Relaxed structures: Pa-3 CuS2(110) on P63/mmc Ta2AlC(0001)

3 cells of CuS2(110) on 17 of Ta2AlC(0001), with [1-10] along [5-4-10]; the film is strained by +0.9% and −2.5% in the plane and +1.2% along its normal. The learned potential PET-MAD placed the film on the substrate, for up to three pairs of terminations. DFT then relaxed up to 6 Å on each side of the interface, with the rest of the substrate held and the rest of the film rigid, and the same atoms of each slab alone.

The interface (34 Al, 34 C, 36 Cu, 72 S and 68 Ta atoms), relaxed in r2SCAN+rVV10:
244
Lattice="-1.5339 7.9705 0 -16.8732 -2.6568 0 0 0 40.32" pbc="T T F"
Al -16.873 -0.891 7.452
Al -13.805 -0.891 7.452
Al -10.737 -0.891 7.452
Al -7.669 -0.891 7.452
Al -15.339 1.766 7.452
Al -12.271 1.766 7.452
Al -9.203 1.766 7.452
Al -6.135 1.766 7.452
Al -3.067 1.766 7.452
Al -16.873 4.423 7.452
Al -13.805 4.423 7.452
Al -10.737 4.423 7.452
Al -7.669 4.423 7.452
Al -4.601 4.423 7.452
Al -1.534 4.423 7.452
Al -6.135 7.08 7.452
Al -3.068 7.08 7.452
Ta -15.341 -1.77 9.677
Ta -12.273 -1.77 9.677
Ta -16.875 0.887 9.677
Ta -13.807 0.887 9.677
Ta -10.739 0.887 9.677
Ta -7.671 0.887 9.677
Ta -4.603 0.887 9.677
Ta -1.535 0.887 9.677
Ta -15.341 3.543 9.677
Ta -12.273 3.543 9.677
Ta -9.205 3.543 9.677
Ta -6.137 3.543 9.677
Ta -3.069 3.543 9.677
Ta -10.739 6.2 9.677
Ta -7.671 6.2 9.677
Ta -4.603 6.2 9.677
Ta -1.535 6.2 9.677
C -15.339 0 10.929
C -12.271 0 10.929
C -9.203 0 10.929
C -6.135 0 10.929
C -3.067 0 10.929
C 0.001 0 10.929
C -16.872 2.657 10.929
C -13.805 2.657 10.929
C -10.737 2.657 10.929
C -7.669 2.657 10.929
C -4.601 2.657 10.929
C -1.533 2.657 10.929
C -15.339 5.314 10.929
C -12.271 5.314 10.929
C -9.203 5.314 10.929
C -6.135 5.314 10.929
C -3.067 5.314 10.929
Ta -16.873 -0.886 12.197
Ta -13.805 -0.886 12.197
Ta -10.738 -0.886 12.197
Ta -7.67 -0.886 12.197
Ta -15.339 1.771 12.197
Ta -12.271 1.771 12.197
Ta -9.204 1.771 12.197
Ta -6.136 1.771 12.197
Ta -3.068 1.771 12.197
Ta -16.873 4.428 12.197
Ta -13.805 4.428 12.197
Ta -10.738 4.428 12.197
Ta -7.67 4.428 12.197
Ta -4.602 4.428 12.197
Ta -1.534 4.428 12.197
Ta -6.136 7.085 12.197
Ta -3.068 7.085 12.197
Al -15.339 -1.771 14.416
Al -12.271 -1.771 14.416
Al -16.873 0.886 14.416
Al -13.805 0.886 14.416
Al -10.738 0.886 14.416
Al -7.67 0.886 14.416
Al -4.602 0.886 14.416
Al -1.534 0.886 14.416
Al -15.339 3.542 14.416
Al -12.271 3.542 14.416
Al -9.204 3.542 14.416
Al -6.136 3.542 14.416
Al -3.068 3.542 14.416
Al -10.738 6.199 14.416
Al -7.67 6.199 14.416
Al -4.602 6.199 14.416
Al -1.534 6.199 14.416
Ta -16.867 -0.883 16.627
Ta -13.801 -0.881 16.632
Ta -15.354 1.781 16.625
Ta -12.26 1.779 16.636
Ta -16.875 4.428 16.638
Ta -13.802 4.43 16.646
Ta -1.539 4.437 16.644
Ta -10.722 -0.889 16.674
Ta -7.688 -0.888 16.65
Ta -6.127 1.749 16.69
Ta -9.208 1.774 16.664
Ta -3.098 1.758 16.658
Ta -10.733 4.44 16.655
Ta -7.684 4.406 16.655
Ta -4.598 4.419 16.658
Ta -6.119 7.083 16.68
Ta -3.066 7.076 16.652
C -1.51 2.679 17.837
C -16.843 -2.65 17.897
C -15.335 0.01 17.865
C -12.299 -0.017 17.881
C -9.209 0.01 17.931
C -6.117 -0.006 17.903
C -3.076 0.026 17.928
C -7.676 2.645 17.892
C -16.845 2.67 17.89
C -13.842 2.663 17.859
C -10.736 2.673 17.897
C -15.362 5.31 17.858
C -12.295 5.299 17.925
C -9.196 5.324 17.903
C -6.124 5.265 17.876
C -3.054 5.311 17.94
C -4.599 2.624 17.953
Ta -13.809 0.936 19.06
Ta -10.78 0.871 19.131
Ta -7.665 0.87 19.138
Ta -1.517 0.901 19.06
Ta -12.293 3.517 19.092
Ta -6.138 3.536 19.121
Ta -3.056 3.501 19.112
Ta -7.649 6.188 19.054
Ta -4.607 6.2 19.133
Ta -1.491 6.214 19.118
Ta -12.305 -1.779 19.155
Ta -15.284 -1.74 19.153
Ta -16.869 0.912 19.245
Ta -9.219 3.521 19.168
Ta -15.334 3.599 19.223
Ta -10.729 6.181 19.175
Ta -4.635 0.84 19.368
S -7.476 -0.945 20.843
S -15.21 0.061 20.834
S -9.209 1.777 20.846
S -1.588 2.573 20.8
S -3.128 7.196 20.837
S -10.844 -0.84 20.893
S -16.821 2.686 20.948
S -10.835 4.385 20.885
S -4.666 4.393 20.875
S -15.339 5.355 20.988
Cu -7.466 4.638 21.251
Cu -13.34 4.254 21.477
Cu -12.466 0.559 21.646
S -4.367 0.951 21.662
Cu -6.544 1.445 21.743
Cu -1.65 6.176 22.14
S -13.232 2.413 22.763
Cu -0.926 2.537 22.888
S -7.682 3.161 22.922
S -15.61 0.036 22.962
S -2.281 4.298 23.229
S -12.573 -0.778 23.71
S -12.629 5.749 23.696
S -7.152 6.554 23.728
S -7.08 0.039 23.759
Cu -3.672 -0.204 23.869
S -18.27 4.887 23.906
Cu -14.699 -1.833 24.04
S -1.543 0.792 23.998
Cu -9.082 -1.118 24.146
Cu -15.366 2.07 24.061
Cu -9.72 3.023 24.056
Cu -4.274 3.937 24.187
S -11.944 2.601 24.404
S -6.417 3.461 24.554
S -0.942 4.456 24.803
S -15.284 4.193 25.027
S -9.593 5.055 25.101
S -4.06 6.019 25.089
Cu -12.243 0.558 25.759
Cu -6.669 1.371 25.818
Cu -13.016 4.536 25.816
S -9.938 0.073 25.921
S -4.363 0.92 25.879
S -8.996 1.875 25.936
Cu -1.069 2.292 25.941
Cu -7.392 5.398 25.883
S -15.536 -0.783 25.989
S -14.593 1.024 25.985
S -3.443 2.725 25.976
Cu -1.789 6.33 25.978
S -16.425 3.973 26.731
S -10.8 4.858 26.731
S -5.176 5.744 26.731
S -12.463 -1.563 27.161
S -6.838 -0.677 27.161
S -1.214 0.209 27.161
Cu -14.701 -1.894 27.95
Cu -9.077 -1.008 27.95
Cu -3.452 -0.122 27.95
Cu -15.466 2.07 27.918
Cu -9.841 2.955 27.918
Cu -4.217 3.841 27.918
S -11.95 1.79 27.969
S -6.326 2.675 27.969
S -13.364 3.245 27.967
S -0.701 3.561 27.969
S -7.739 4.131 27.967
S -2.115 5.016 27.967
S -16.93 -2.243 28.806
S -11.306 -1.358 28.806
S -5.681 -0.472 28.806
S -14.515 0.207 29.149
S -8.89 1.093 29.149
S -3.266 1.979 29.149
S -16.284 3.149 29.905
S -10.66 4.035 29.905
S -15.356 4.943 29.931
S -5.035 4.92 29.905
S -9.732 5.828 29.931
S -4.107 6.714 29.931
Cu -13.005 4.509 30.037
Cu -7.381 5.394 30.037
Cu -1.756 6.28 30.037
Cu -12.355 0.558 30.059
Cu -6.731 1.444 30.059
Cu -1.106 2.329 30.059
S -15.718 0.021 30.794
S -10.094 0.907 30.794
S -4.469 1.792 30.794
S -13.2 2.487 31.428
S -7.575 3.373 31.428
S -1.951 4.258 31.428
Cu -14.747 -1.844 31.603
Cu -9.123 -0.959 31.603
Cu -3.498 -0.073 31.603
Cu -15.527 2.054 31.766
Cu -9.903 2.939 31.766
Cu -4.278 3.825 31.766
S -18.275 4.976 32.03
S -12.65 5.862 32.03
S -7.026 6.748 32.03
S -12.672 -0.813 32.056
S -7.048 0.072 32.056
S -1.423 0.958 32.056
S -17.479 1.878 32.93
S -11.855 2.764 32.93
S -6.23 3.649 32.93

The strained slab of Pa-3 CuS2(110) alone (36 Cu and 72 S atoms), relaxed in r2SCAN+rVV10:
108
Lattice="-1.5339 7.9705 0 -16.8732 -2.6568 0 0 0 25.6" pbc="T T F"
S -14.317 0.116 6.793
S -8.692 1.002 6.793
S -3.068 1.888 6.793
S -16.397 3.209 7.674
S -10.772 4.096 7.674
S -15.334 4.931 7.723
S -5.148 4.982 7.675
S -9.71 5.817 7.723
S -4.085 6.703 7.723
Cu -12.394 0.537 7.927
Cu -6.77 1.423 7.927
Cu -1.145 2.309 7.927
Cu -13.063 4.446 8.099
Cu -7.438 5.332 8.099
Cu -1.814 6.217 8.099
S -15.66 -0.076 8.306
S -10.036 0.81 8.306
S -4.411 1.696 8.305
S -13.315 2.36 8.937
S -7.691 3.246 8.937
S -2.067 4.131 8.936
Cu -14.701 -1.891 9.705
Cu -9.076 -1.005 9.705
Cu -3.452 -0.119 9.705
Cu -15.575 2.037 9.684
Cu -9.951 2.923 9.684
Cu -4.327 3.809 9.684
S -12.639 -0.737 9.825
S -7.015 0.149 9.825
S -1.391 1.035 9.825
S -18.31 4.969 9.807
S -12.685 5.854 9.807
S -7.061 6.74 9.807
S -12.124 2.599 10.576
S -6.5 3.485 10.576
S -0.875 4.37 10.576
S -15.309 4.16 10.934
S -9.685 5.046 10.934
S -4.06 5.931 10.934
S -15.539 -0.826 11.76
S -9.915 0.06 11.76
Cu -12.314 0.533 11.813
S -4.29 0.945 11.76
S -14.717 1.015 11.751
Cu -6.69 1.419 11.813
S -9.093 1.901 11.751
Cu -1.065 2.304 11.813
S -3.469 2.786 11.751
Cu -13.056 4.513 11.802
Cu -7.432 5.399 11.802
Cu -1.807 6.284 11.802
S -16.45 3.975 12.601
S -10.826 4.86 12.601
S -5.202 5.746 12.601
S -12.488 -1.56 13.031
S -6.864 -0.675 13.031
S -1.239 0.211 13.031
Cu -14.727 -1.892 13.819
Cu -9.102 -1.006 13.819
Cu -3.478 -0.12 13.819
S -11.976 1.792 13.838
Cu -15.491 2.072 13.788
S -6.351 2.677 13.838
Cu -9.867 2.957 13.788
S -13.389 3.247 13.837
S -0.727 3.563 13.838
Cu -4.242 3.843 13.788
S -7.765 4.133 13.837
S -2.14 5.018 13.837
S -11.331 -1.356 14.676
S -5.707 -0.47 14.676
S -0.083 0.416 14.676
S -14.54 0.21 15.019
S -8.916 1.095 15.019
S -3.291 1.981 15.019
S -16.31 3.151 15.775
S -10.685 4.037 15.775
S -15.382 4.945 15.801
S -5.061 4.922 15.775
S -9.757 5.83 15.801
S -4.133 6.716 15.801
Cu -12.381 0.56 15.929
Cu -6.756 1.446 15.929
Cu -1.132 2.331 15.929
Cu -13.031 4.511 15.907
Cu -7.406 5.396 15.907
Cu -1.782 6.282 15.907
S -15.744 0.023 16.664
S -10.119 0.909 16.664
S -4.495 1.795 16.664
S -13.225 2.489 17.298
S -7.601 3.375 17.298
S -1.976 4.26 17.298
Cu -14.773 -1.842 17.473
Cu -9.148 -0.957 17.473
Cu -3.524 -0.071 17.473
Cu -15.552 2.056 17.636
Cu -9.928 2.942 17.636
Cu -4.304 3.827 17.636
S -12.697 -0.811 17.926
S -7.073 0.075 17.926
S -1.449 0.96 17.926
S -18.3 4.979 17.9
S -12.676 5.864 17.9
S -7.052 6.75 17.9
S -17.505 1.88 18.8
S -11.88 2.766 18.8
S -6.256 3.651 18.8
